Relaxed surfaces of SrPb3S4 (Cmmm)

Miller indices refer to the conventional cell with roughly a = 11.8 Å, b = 8.3 Å, c = 4.2 Å. A slab's termination, or an adsorbate's site, needn't be the most stable one. Unless it was free, the lattice is the bulk crystal's, which may come from another functional.

A (021) slab (12 Pb, 16 S and 4 Sr atoms), relaxed in r2SCAN+rVV10:
32
Lattice="8.4365 0 0 0.0025 8.4365 0 0 0 24.3663" pbc="T T F"
Sr 6.329 6.327 7.725
Pb 6.326 2.127 7.767
Pb 2.157 2.156 7.82
S 4.227 4.226 7.773
S 8.435 4.239 7.849
Pb 2.129 6.325 7.767
S 4.242 8.434 7.849
S 8.418 8.416 7.789
S 6.324 2.129 10.486
S 2.131 6.323 10.486
S 2.145 2.144 10.592
Pb 8.411 4.262 10.59
S 6.338 6.336 10.609
Pb 4.264 8.41 10.59
Pb 8.411 8.408 10.562
Sr 4.244 4.242 10.696
Sr 2.1 2.099 13.67
S 0.006 0.006 13.757
Pb 6.369 2.08 13.776
S 4.198 4.197 13.774
Pb 2.081 6.368 13.776
Pb 6.372 6.37 13.804
S 4.212 0.018 13.88
S 0.019 4.212 13.88
S 6.345 2.102 16.517
Pb 4.187 4.185 16.546
S 2.104 6.344 16.517
Sr 0.014 0.014 16.641
Pb 4.214 0.016 16.599
S 2.116 2.115 16.593
Pb 0.018 4.214 16.599
S 6.364 6.362 16.577

A (100) slab (9 Pb, 12 S and 3 Sr atoms), relaxed in r2SCAN+rVV10 with the first 8 atoms held:
24
Lattice="4.2161 0 0 0 8.4434 0 0 0 30.3199" pbc="T T F"
S 0 0 13.681
Pb 2.108 2.111 13.673
S 0 4.222 13.665
Pb 2.108 6.333 13.673
Sr 0 0 16.655
S 2.108 2.099 16.655
Pb 0 4.222 16.655
S 2.108 6.344 16.655
S 0 0 7.806
Pb 2.108 2.143 7.782
S 0 4.222 7.772
Pb 2.108 6.301 7.782
Pb 0 0 10.557
S 2.108 2.136 10.585
S 2.108 6.307 10.585
Sr 0 4.222 10.656
Pb 2.108 2.147 19.711
S 0 4.222 19.689
Pb 2.108 6.297 19.711
S 0 0 19.754
Pb 0 0 22.527
S 2.108 2.14 22.574
Sr 0 4.222 22.577
S 2.108 6.303 22.574

A (110) slab (12 Pb, 16 S and 4 Sr atoms), relaxed in r2SCAN+rVV10:
32
Lattice="7.3075 0 0 0 8.4322 0 0 0 29.1835" pbc="T T F"
Pb 4.778 0.078 8.038
Pb 1.045 6.259 7.96
S 3.42 6.476 9.292
S 7.166 8.285 9.371
S 3.78 1.993 9.52
S 0.041 4.366 9.453
Sr 2.475 4.206 11.035
Sr 2.343 0.044 11.162
Pb 6.011 2.126 11.173
Pb 6.121 6.201 11.157
S 1.116 6.289 12.772
S 4.828 0.114 12.861
S 1.32 2.175 12.935
S 4.857 4.105 12.863
Pb 3.639 2.097 14.56
Pb 0.049 4.212 14.595
Pb 3.65 6.314 14.624
Pb 7.239 8.428 14.588
S 5.969 6.391 16.249
S 2.461 4.33 16.323
S 2.432 8.321 16.321
S 6.173 2.073 16.412
Pb 1.168 1.985 18.026
Sr 4.946 4.26 18.022
Pb 1.278 6.342 18.01
Sr 4.814 8.422 18.148
S 7.248 0.15 19.73
S 3.509 6.21 19.664
S 0.123 4.069 19.812
S 3.869 2.26 19.892
Pb 2.511 4.294 21.146
Pb 6.243 2.043 21.223
